Relaxed structures from a DFT study of InMe3 adsorbed on Si0.5Ge0.5(100), with OH on each dimer's Si and H on its Ge, on alternate sides of the row

They can include metastable forms and reference structures, such as a clean host or a free molecule. Learned potentials proposed many of the starting structures, and made any amorphous part.

A slab (C3Ge28H33InO4Si28), relaxed in r2SCAN+rVV10 with the first 32 atoms held:
97
Lattice="11.0667 0 0 0 11.0667 0 0 0 32" pbc="T T F"
H 3.598 0.842 5.015
H 9.121 0.841 5.006
H 4.704 1.916 5.021
H 10.257 1.954 5.036
H 0.807 3.582 5.037
H 6.372 3.599 5.017
H 1.93 4.685 5.029
H 7.483 4.721 5.046
H 9.133 6.326 5.044
H 3.584 6.371 5
H 4.724 7.489 5.036
H 10.237 7.505 5.044
H 0.831 9.102 5.049
H 6.342 9.119 5.042
H 1.928 10.234 5.017
H 7.467 10.225 5.018
Ge 2.767 0 5.959
Ge 8.3 0 5.959
Si 0 2.767 5.959
Ge 5.533 2.767 5.959
Ge 2.767 5.533 5.959
Si 8.3 5.533 5.959
Si 0 8.3 5.959
Si 5.533 8.3 5.959
Si 1.383 1.383 7.343
Ge 6.917 1.383 7.343
Si 4.15 4.15 7.343
Ge 9.683 4.15 7.343
Si 1.383 6.917 7.343
Si 6.917 6.917 7.343
Ge 4.15 9.683 7.343
Ge 9.683 9.683 7.343
Si 2.725 2.809 8.676
Si 0.052 5.516 8.701
Ge 5.536 5.527 8.722
Ge 2.752 8.274 8.74
Si 8.258 8.307 8.688
Si 5.546 11.055 8.715
Ge 0 0.04 8.762
Ge 8.332 2.736 8.786
Ge 4.118 1.393 9.995
Ge 9.672 6.908 9.983
Si 1.368 4.132 10.134
Si 6.934 4.154 10.066
Si 1.396 9.692 10.06
Si 9.715 1.396 10.225
Ge 4.158 6.91 10.216
Ge 6.906 9.676 10.162
Si 8.301 5.532 11.343
Ge 5.536 2.778 11.396
Ge 11.053 8.321 11.383
Si 2.772 11.048 11.354
Ge 8.335 0 11.636
Si 0.035 2.766 11.566
Ge 2.721 5.496 11.626
Si 5.531 8.309 11.614
Si 1.446 1.282 12.799
Si 6.996 6.85 12.789
Si 4.082 9.756 12.832
Ge 9.656 4.244 12.852
Si 9.762 9.614 12.919
Ge 6.828 1.426 12.961
Ge 4.204 4.082 12.983
Ge 1.286 6.981 12.958
Si 4.996 0.411 14.134
Ge 3.249 2.143 14.134
Ge 7.798 3.326 14.15
Si 6.091 5.092 14.067
Ge 8.779 7.779 14.108
Ge 2.262 8.886 14.129
Si 0.488 10.604 14.081
Si 10.513 6.056 14.176
H 8.315 8.13 15.534
H 2.784 2.459 15.568
H 8.19 3.028 15.605
O 5.732 5.67 15.626
H 2.671 8.551 15.573
O 5.329 10.906 15.647
O 0.003 11.059 15.599
H 2.632 5.19 15.684
O 10.756 5.681 15.756
H 6.248 6.44 15.899
H 0.619 0.522 16.112
H 0.595 5.501 16.057
H 5.562 2.585 16.195
H 5.539 0.513 16.31
C 2.592 5.191 16.777
H 1.902 4.415 17.116
H 2.264 6.168 17.134
C 5.335 2.709 17.259
H 4.558 1.996 17.543
In 4.611 4.759 17.511
H 6.241 2.523 17.836
H 5.364 7.184 18.561
H 6.673 6.015 18.835
C 5.591 6.156 18.848
H 5.248 6.016 19.875

A slab (C3Ge28H33InO4Si28), relaxed in r2SCAN+rVV10 with the first 32 atoms held:
97
Lattice="11.0667 0 0 0 11.0667 0 0 0 32" pbc="T T F"
H 3.598 0.842 5.015
H 9.121 0.841 5.006
H 4.704 1.916 5.021
H 10.257 1.954 5.036
H 0.807 3.582 5.037
H 6.372 3.599 5.017
H 1.93 4.685 5.029
H 7.483 4.721 5.046
H 9.133 6.326 5.044
H 3.584 6.371 5
H 4.724 7.489 5.036
H 10.237 7.505 5.044
H 0.831 9.102 5.049
H 6.342 9.119 5.042
H 1.928 10.234 5.017
H 7.467 10.225 5.018
Ge 2.767 0 5.959
Ge 8.3 0 5.959
Si 0 2.767 5.959
Ge 5.533 2.767 5.959
Ge 2.767 5.533 5.959
Si 8.3 5.533 5.959
Si 0 8.3 5.959
Si 5.533 8.3 5.959
Si 1.383 1.383 7.343
Ge 6.917 1.383 7.343
Si 4.15 4.15 7.343
Ge 9.683 4.15 7.343
Si 1.383 6.917 7.343
Si 6.917 6.917 7.343
Ge 4.15 9.683 7.343
Ge 9.683 9.683 7.343
Si 2.725 2.81 8.673
Si 0.048 5.517 8.704
Ge 5.539 5.524 8.722
Ge 2.755 8.274 8.741
Si 8.26 8.306 8.687
Si 5.547 11.052 8.716
Ge 11.061 0.043 8.759
Ge 8.332 2.738 8.788
Ge 4.119 1.393 9.989
Ge 9.663 6.907 9.992
Si 1.367 4.13 10.13
Si 6.936 4.154 10.072
Si 1.389 9.694 10.051
Si 9.714 1.396 10.23
Ge 4.165 6.908 10.213
Ge 6.913 9.675 10.164
Si 2.748 0 11.34
Ge 5.536 2.771 11.395
Si 8.28 5.547 11.361
Ge 11.053 8.327 11.381
Si 0.036 2.765 11.57
Ge 2.735 5.482 11.611
Si 5.548 8.299 11.613
Ge 8.345 11.058 11.647
Si 1.438 1.286 12.821
Ge 9.64 4.237 12.842
Si 6.989 6.853 12.843
Si 4.079 9.762 12.776
Ge 1.297 6.97 12.93
Si 9.78 9.616 12.938
Ge 6.85 1.436 12.971
Ge 4.226 4.088 12.971
Si 4.967 0.44 14.06
Ge 3.238 2.176 14.135
Si 6.063 5.115 14.141
Si 10.529 6.032 14.144
Ge 8.8 7.781 14.127
Ge 2.281 8.879 14.092
Si 0.521 10.587 14.111
Ge 7.784 3.354 14.163
H 2.72 8.559 15.539
H 2.83 2.474 15.585
H 8.225 3.029 15.596
H 8.372 8.141 15.559
O 5.33 10.925 15.616
H 8.404 0.298 15.68
O 10.866 5.471 15.665
O 5.724 5.684 15.655
O 0.281 10.956 15.697
H 4.798 10.169 15.895
H 10.446 0.081 15.999
H 5.449 2.935 16.22
H 5.555 5.005 16.324
H 0.178 6.094 16.291
C 8.463 0.347 16.773
H 9.138 1.154 17.064
H 8.821 10.46 17.164
C 5.699 2.808 17.278
In 6.442 0.762 17.507
H 6.479 3.521 17.551
H 4.803 2.987 17.873
H 5.646 9.383 18.47
C 5.461 10.403 18.815
H 4.384 10.577 18.843
H 5.839 10.48 19.835

A slab (C3Ge28H33InO4Si28), relaxed in r2SCAN+rVV10 with the first 32 atoms held:
97
Lattice="11.0667 0 0 0 11.0667 0 0 0 32" pbc="T T F"
H 3.598 0.842 5.015
H 9.121 0.841 5.006
H 4.704 1.916 5.021
H 10.257 1.954 5.036
H 0.807 3.582 5.037
H 6.372 3.599 5.017
H 1.93 4.685 5.029
H 7.483 4.721 5.046
H 9.133 6.326 5.044
H 3.584 6.371 5
H 4.724 7.489 5.036
H 10.237 7.505 5.044
H 0.831 9.102 5.049
H 6.342 9.119 5.042
H 1.928 10.234 5.017
H 7.467 10.225 5.018
Ge 2.767 0 5.959
Ge 8.3 0 5.959
Si 0 2.767 5.959
Ge 5.533 2.767 5.959
Ge 2.767 5.533 5.959
Si 8.3 5.533 5.959
Si 0 8.3 5.959
Si 5.533 8.3 5.959
Si 1.383 1.383 7.343
Ge 6.917 1.383 7.343
Si 4.15 4.15 7.343
Ge 9.683 4.15 7.343
Si 1.383 6.917 7.343
Si 6.917 6.917 7.343
Ge 4.15 9.683 7.343
Ge 9.683 9.683 7.343
Si 2.724 2.811 8.673
Si 0.046 5.522 8.704
Ge 5.537 5.528 8.722
Ge 2.753 8.274 8.741
Si 8.258 8.306 8.69
Si 5.552 11.05 8.712
Ge 11.066 0.04 8.762
Ge 8.33 2.736 8.786
Ge 4.127 1.394 9.98
Ge 9.664 6.91 9.998
Si 1.367 4.138 10.127
Si 6.934 4.154 10.066
Si 1.394 9.693 10.06
Si 9.709 1.391 10.225
Ge 4.164 6.916 10.216
Ge 6.908 9.672 10.169
Si 2.788 11.048 11.335
Ge 5.535 2.773 11.388
Si 8.284 5.534 11.357
Ge 11.053 8.329 11.396
Ge 8.331 -0.001 11.649
Si 0.027 2.771 11.552
Ge 2.725 5.5 11.614
Si 5.539 8.306 11.627
Si 1.465 1.302 12.759
Ge 9.634 4.221 12.85
Si 6.981 6.835 12.824
Si 4.096 9.775 12.828
Si 9.758 9.616 12.949
Ge 6.823 1.43 12.967
Ge 4.209 4.087 12.958
Ge 1.288 6.976 12.954
Si 0.536 10.615 14.022
Si 4.978 0.449 14.149
Ge 3.24 2.172 14.126
Si 6.045 5.09 14.124
Ge 8.792 7.751 14.115
Ge 2.282 8.882 14.114
Ge 7.772 3.332 14.166
Si 10.527 6.007 14.157
H 8.331 8.091 15.544
O 0.185 0.146 15.577
H 2.765 2.49 15.558
H 8.192 3 15.608
O 5.563 5.545 15.642
H 2.667 8.586 15.571
O 5.237 0.021 15.715
O 10.839 5.45 15.678
H 8.175 10.815 15.702
H 0.731 0.897 15.842
H 6.15 11.021 16.036
H 6.168 6.097 16.146
H 0.053 8.187 16.228
H 11.034 6.127 16.341
C 8.132 10.79 16.796
H 7.457 9.993 17.115
H 7.784 0.687 17.172
C 10.863 8.312 17.285
H 10.069 7.611 17.547
In 10.161 10.374 17.504
H 0.683 8.113 17.887
H 10.988 1.758 18.423
H 1.199 0.568 18.751
C 0.122 0.741 18.765
H 10.851 0.666 19.799

A slab (C3Ge28H33InO4Si28), relaxed in r2SCAN+rVV10 with the first 32 atoms held:
97
Lattice="11.0667 0 0 0 11.0667 0 0 0 32" pbc="T T F"
H 3.598 0.842 5.015
H 9.121 0.841 5.006
H 4.704 1.916 5.021
H 10.257 1.954 5.036
H 0.807 3.582 5.037
H 6.372 3.599 5.017
H 1.93 4.685 5.029
H 7.483 4.721 5.046
H 9.133 6.326 5.044
H 3.584 6.371 5
H 4.724 7.489 5.036
H 10.237 7.505 5.044
H 0.831 9.102 5.049
H 6.342 9.119 5.042
H 1.928 10.234 5.017
H 7.467 10.225 5.018
Ge 2.767 0 5.959
Ge 8.3 0 5.959
Si 0 2.767 5.959
Ge 5.533 2.767 5.959
Ge 2.767 5.533 5.959
Si 8.3 5.533 5.959
Si 0 8.3 5.959
Si 5.533 8.3 5.959
Si 1.383 1.383 7.343
Ge 6.917 1.383 7.343
Si 4.15 4.15 7.343
Ge 9.683 4.15 7.343
Si 1.383 6.917 7.343
Si 6.917 6.917 7.343
Ge 4.15 9.683 7.343
Ge 9.683 9.683 7.343
Si 2.722 2.809 8.674
Si 0.046 5.517 8.702
Ge 5.539 5.528 8.722
Ge 2.755 8.276 8.741
Si 8.256 8.306 8.688
Si 5.547 11.05 8.714
Ge -0.001 0.043 8.761
Ge 8.334 2.738 8.787
Ge 4.114 1.387 9.986
Ge 9.663 6.907 9.988
Si 1.362 4.13 10.129
Si 6.938 4.158 10.068
Si 1.397 9.698 10.057
Si 9.715 1.396 10.227
Ge 4.166 6.915 10.215
Ge 6.907 9.673 10.167
Ge 5.537 2.767 11.376
Si 8.289 5.542 11.362
Ge 11.052 8.328 11.372
Si 2.769 11.054 11.357
Si 0.032 2.767 11.572
Ge 2.724 5.495 11.604
Si 5.539 8.307 11.629
Ge 8.339 11.063 11.639
Si 1.448 1.288 12.81
Si 6.994 6.853 12.838
Si 4.083 9.763 12.832
Ge 4.206 4.076 12.945
Ge 9.654 4.25 12.86
Ge 1.295 6.986 12.927
Si 9.768 9.608 12.921
Ge 6.82 1.42 12.952
Si 4.986 0.421 14.14
Ge 3.252 2.165 14.135
Ge 7.794 3.314 14.143
Si 6.071 5.067 14.08
Ge 8.802 7.778 14.133
Ge 2.263 8.883 14.12
Si 0.49 10.603 14.081
Si 10.559 6.053 14.168
H 2.808 2.513 15.57
H 8.199 2.988 15.586
H 8.357 8.162 15.553
H 2.671 8.531 15.562
O 0.006 11.049 15.603
O 5.709 5.507 15.681
O 0.006 5.66 15.683
O 5.311 10.915 15.653
H 5.076 6.226 15.791
H 0.632 0.494 16.124
H 5.541 0.518 16.314
H 5.489 2.577 16.313
H 10.391 5.497 16.353
H 8.468 5.709 16.584
H 6.713 1.911 17.429
C 5.835 2.557 17.352
H 9.1 4.329 17.535
C 8.453 5.208 17.558
In 6.36 4.631 17.817
H 5.031 2.178 17.983
H 8.803 5.91 18.315
H 3.93 5.71 18.513
H 5.169 6.977 18.624
C 4.95 5.928 18.832
H 5 5.787 19.913

A slab (C3Ge28H33InO4Si28), relaxed in r2SCAN+rVV10 with the first 32 atoms held:
97
Lattice="11.0667 0 0 0 11.0667 0 0 0 32" pbc="T T F"
H 3.598 0.842 5.015
H 9.121 0.841 5.006
H 4.704 1.916 5.021
H 10.257 1.954 5.036
H 0.807 3.582 5.037
H 6.372 3.599 5.017
H 1.93 4.685 5.029
H 7.483 4.721 5.046
H 9.133 6.326 5.044
H 3.584 6.371 5
H 4.724 7.489 5.036
H 10.237 7.505 5.044
H 0.831 9.102 5.049
H 6.342 9.119 5.042
H 1.928 10.234 5.017
H 7.467 10.225 5.018
Ge 2.767 0 5.959
Ge 8.3 0 5.959
Si 0 2.767 5.959
Ge 5.533 2.767 5.959
Ge 2.767 5.533 5.959
Si 8.3 5.533 5.959
Si 0 8.3 5.959
Si 5.533 8.3 5.959
Si 1.383 1.383 7.343
Ge 6.917 1.383 7.343
Si 4.15 4.15 7.343
Ge 9.683 4.15 7.343
Si 1.383 6.917 7.343
Si 6.917 6.917 7.343
Ge 4.15 9.683 7.343
Ge 9.683 9.683 7.343
Si 2.723 2.81 8.676
Si 0.047 5.516 8.705
Ge 5.537 5.528 8.722
Ge 2.756 8.274 8.739
Si 8.258 8.305 8.689
Si 5.546 11.051 8.714
Ge 0.001 0.041 8.761
Ge 8.334 2.739 8.785
Ge 4.116 1.389 9.989
Ge 9.66 6.902 9.994
Si 1.366 4.134 10.134
Si 6.934 4.153 10.065
Si 1.4 9.696 10.056
Si 9.72 1.401 10.222
Ge 4.162 6.913 10.216
Ge 6.904 9.671 10.164
Ge 5.533 2.773 11.382
Si 8.278 5.534 11.365
Ge 11.063 8.317 11.373
Si 2.769 11.056 11.356
Ge 8.335 0.007 11.624
Si 0.038 2.767 11.575
Ge 2.73 5.492 11.617
Si 5.532 8.307 11.625
Si 1.459 1.295 12.816
Si 6.957 6.828 12.832
Si 4.083 9.768 12.826
Ge 6.835 1.433 12.949
Ge 9.634 4.224 12.86
Ge 1.299 6.981 12.949
Si 9.782 9.636 12.893
Ge 4.216 4.079 12.96
Ge 8.809 7.775 14.03
Si 5.009 0.422 14.127
Ge 3.269 2.162 14.145
Si 6.037 5.079 14.149
Si 10.533 6.022 14.149
Ge 2.271 8.89 14.125
Si 0.499 10.608 14.078
Ge 7.773 3.329 14.173
H 8.305 8.179 15.453
H 2.827 2.496 15.583
H 8.187 2.977 15.613
H 2.687 8.555 15.566
O 5.356 10.928 15.641
O 11.06 11.051 15.596
O 5.515 5.492 15.657
O 10.814 5.5 15.69
H 6.14 0.194 16.091
H 0.582 0.554 16.099
H 6.137 5.866 16.293
H 0.062 6.16 16.32
H 8.198 11.009 16.29
H 0.333 8.211 16.533
C 8.173 10.729 17.348
H 7.803 6.153 17.441
In 8.867 8.672 17.506
C 10.998 8.216 17.55
H 6.464 7.339 17.651
H 7.164 10.823 17.753
H 8.833 0.349 17.878
C 7.471 7.055 17.964
H 0.134 7.259 18.038
H 0.478 8.991 18.088
H 7.44 6.822 19.03

A slab (C3Ge28H33InO4Si28), relaxed in r2SCAN+rVV10 with the first 32 atoms held:
97
Lattice="11.0667 0 0 0 11.0667 0 0 0 32" pbc="T T F"
H 3.598 0.842 5.015
H 9.121 0.841 5.006
H 4.704 1.916 5.021
H 10.257 1.954 5.036
H 0.807 3.582 5.037
H 6.372 3.599 5.017
H 1.93 4.685 5.029
H 7.483 4.721 5.046
H 9.133 6.326 5.044
H 3.584 6.371 5
H 4.724 7.489 5.036
H 10.237 7.505 5.044
H 0.831 9.102 5.049
H 6.342 9.119 5.042
H 1.928 10.234 5.017
H 7.467 10.225 5.018
Ge 2.767 0 5.959
Ge 8.3 0 5.959
Si 0 2.767 5.959
Ge 5.533 2.767 5.959
Ge 2.767 5.533 5.959
Si 8.3 5.533 5.959
Si 0 8.3 5.959
Si 5.533 8.3 5.959
Si 1.383 1.383 7.343
Ge 6.917 1.383 7.343
Si 4.15 4.15 7.343
Ge 9.683 4.15 7.343
Si 1.383 6.917 7.343
Si 6.917 6.917 7.343
Ge 4.15 9.683 7.343
Ge 9.683 9.683 7.343
Si 2.748 2.8 8.672
Si 0.031 5.523 8.701
Ge 5.535 5.533 8.724
Ge 2.754 8.279 8.742
Si 8.263 8.282 8.688
Si 5.542 11.061 8.716
Ge 11.063 0.047 8.758
Ge 8.336 2.736 8.79
Ge 4.15 1.414 10.035
Ge 9.638 6.877 10.036
Si 1.371 4.131 10.077
Si 6.936 4.161 10.065
Si 1.398 9.709 10.053
Ge 6.898 9.652 10.122
Si 9.715 1.393 10.233
Ge 4.165 6.92 10.22
Si 2.769 0.004 11.36
Si 8.24 5.499 11.434
Ge 11.037 8.344 11.363
Si 0.071 2.786 11.526
Ge 5.579 2.822 11.452
Ge 2.699 5.487 11.566
Si 5.545 8.324 11.619
Ge 8.307 11.023 11.591
Si 1.442 1.305 12.809
Si 4.083 9.777 12.825
Ge 9.698 4.214 12.852
Si 6.965 6.87 12.87
Ge 1.296 7.003 12.892
Si 9.75 9.62 12.913
Ge 6.864 1.391 12.957
Ge 4.169 4.12 12.952
Si 4.994 0.434 14.127
H 9.714 1.404 14.121
Ge 3.251 2.18 14.133
Si 10.578 6.051 14.129
Ge 8.811 7.773 14.132
Ge 2.241 8.914 14.084
Si 0.479 10.612 14.068
Ge 8.632 2.505 14.242
Si 5.456 5.676 14.238
O 4.498 6.905 14.806
H 3.735 6.681 15.347
H 6.39 3.747 15.438
H 2.826 2.506 15.582
O 0.068 5.659 15.64
H 8.406 8.135 15.573
H 2.562 8.621 15.565
O 5.305 10.913 15.644
C 6.155 4.772 15.74
O 0.113 10.994 15.655
H 7.038 5.28 16.139
H 10.537 5.185 16.227
H 5.788 0.412 16.254
H 0.822 10.806 16.276
H 5.389 4.731 16.52
In 8.332 2.851 16.806
H 7.155 0.521 17.739
H 5.929 1.818 17.694
H 9.188 5.343 17.735
C 6.969 1.579 17.934
H 10.474 4.148 18.019
C 9.395 4.312 18.032
H 7.106 1.755 19.001
H 9.051 4.191 19.06

A slab (C3Ge28H33InO4Si28), relaxed in r2SCAN+rVV10 with the first 32 atoms held:
97
Lattice="11.0667 0 0 0 11.0667 0 0 0 32" pbc="T T F"
H 3.598 0.842 5.015
H 9.121 0.841 5.006
H 4.704 1.916 5.021
H 10.257 1.954 5.036
H 0.807 3.582 5.037
H 6.372 3.599 5.017
H 1.93 4.685 5.029
H 7.483 4.721 5.046
H 9.133 6.326 5.044
H 3.584 6.371 5
H 4.724 7.489 5.036
H 10.237 7.505 5.044
H 0.831 9.102 5.049
H 6.342 9.119 5.042
H 1.928 10.234 5.017
H 7.467 10.225 5.018
Ge 2.767 0 5.959
Ge 8.3 0 5.959
Si 0 2.767 5.959
Ge 5.533 2.767 5.959
Ge 2.767 5.533 5.959
Si 8.3 5.533 5.959
Si 0 8.3 5.959
Si 5.533 8.3 5.959
Si 1.383 1.383 7.343
Ge 6.917 1.383 7.343
Si 4.15 4.15 7.343
Ge 9.683 4.15 7.343
Si 1.383 6.917 7.343
Si 6.917 6.917 7.343
Ge 4.15 9.683 7.343
Ge 9.683 9.683 7.343
Si 2.755 2.798 8.674
Si 0.031 5.522 8.697
Ge 5.526 5.535 8.72
Ge 2.752 8.28 8.742
Si 8.262 8.291 8.693
Si 5.542 11.062 8.716
Ge 11.065 0.039 8.762
Ge 8.338 2.734 8.787
Ge 4.158 1.411 10.044
Si 6.927 4.156 10.048
Ge 9.638 6.876 10.028
Si 1.377 4.135 10.07
Si 1.395 9.696 10.066
Ge 6.899 9.67 10.135
Si 9.717 1.391 10.23
Ge 4.157 6.922 10.221
Si 2.764 0.006 11.363
Si 8.221 5.504 11.404
Ge 11.041 8.315 11.38
Si 0.082 2.782 11.509
Ge 5.598 2.819 11.462
Ge 2.693 5.486 11.573
Si 5.541 8.328 11.612
Ge 8.311 11.047 11.614
Si 1.439 1.308 12.816
Ge 9.658 4.179 12.789
Si 4.077 9.776 12.823
Ge 4.17 4.111 12.934
Si 6.939 6.854 12.856
Ge 1.301 6.982 12.944
Si 9.756 9.621 12.9
Ge 6.888 1.424 13.015
Si 4.994 0.437 14.126
H 9.732 1.445 14.088
Ge 3.259 2.183 14.128
Si 10.492 6.016 14.059
Ge 8.784 7.782 14.099
Ge 2.237 8.912 14.106
Si 0.485 10.604 14.068
Si 5.415 5.67 14.229
Ge 8.662 2.555 14.346
O 4.271 6.774 14.724
H 4.567 7.488 15.299
H 2.876 2.529 15.578
H 6.74 4.034 15.571
O 10.729 5.378 15.63
H 8.409 8.106 15.56
H 2.575 8.642 15.583
O 5.308 10.898 15.645
O 0.216 10.909 15.676
C 6.1 4.892 15.774
H 10.818 0.661 15.88
H 5.693 0.44 16.279
H 0.105 5.959 16.258
H 5.257 4.555 16.384
H 6.674 5.616 16.355
H 0.981 2.332 16.56
In 9.53 3.537 16.674
C 0.289 2.571 17.365
H 8.446 5.795 17.799
H 0.08 1.663 17.933
H 0.776 3.283 18.036
C 8.502 4.761 18.141
H 7.492 4.407 18.337
H 9.075 4.729 19.069

The free adsorbate (C3H9In), relaxed in r2SCAN+rVV10:
13
C3H9In
In 0.009 0.01 0.016
C -1.923 0.51 -0.836
H -1.837 0.565 -1.923
H -2.294 1.467 -0.471
H -2.654 -0.266 -0.605
C 0.836 -1.961 -0.355
H 0.096 -2.733 -0.14
H 1.727 -2.148 0.242
H 1.102 -2.049 -1.411
C 1.097 1.461 1.204
H 2.171 1.282 1.165
H 0.891 2.478 0.869
H 0.78 1.383 2.246
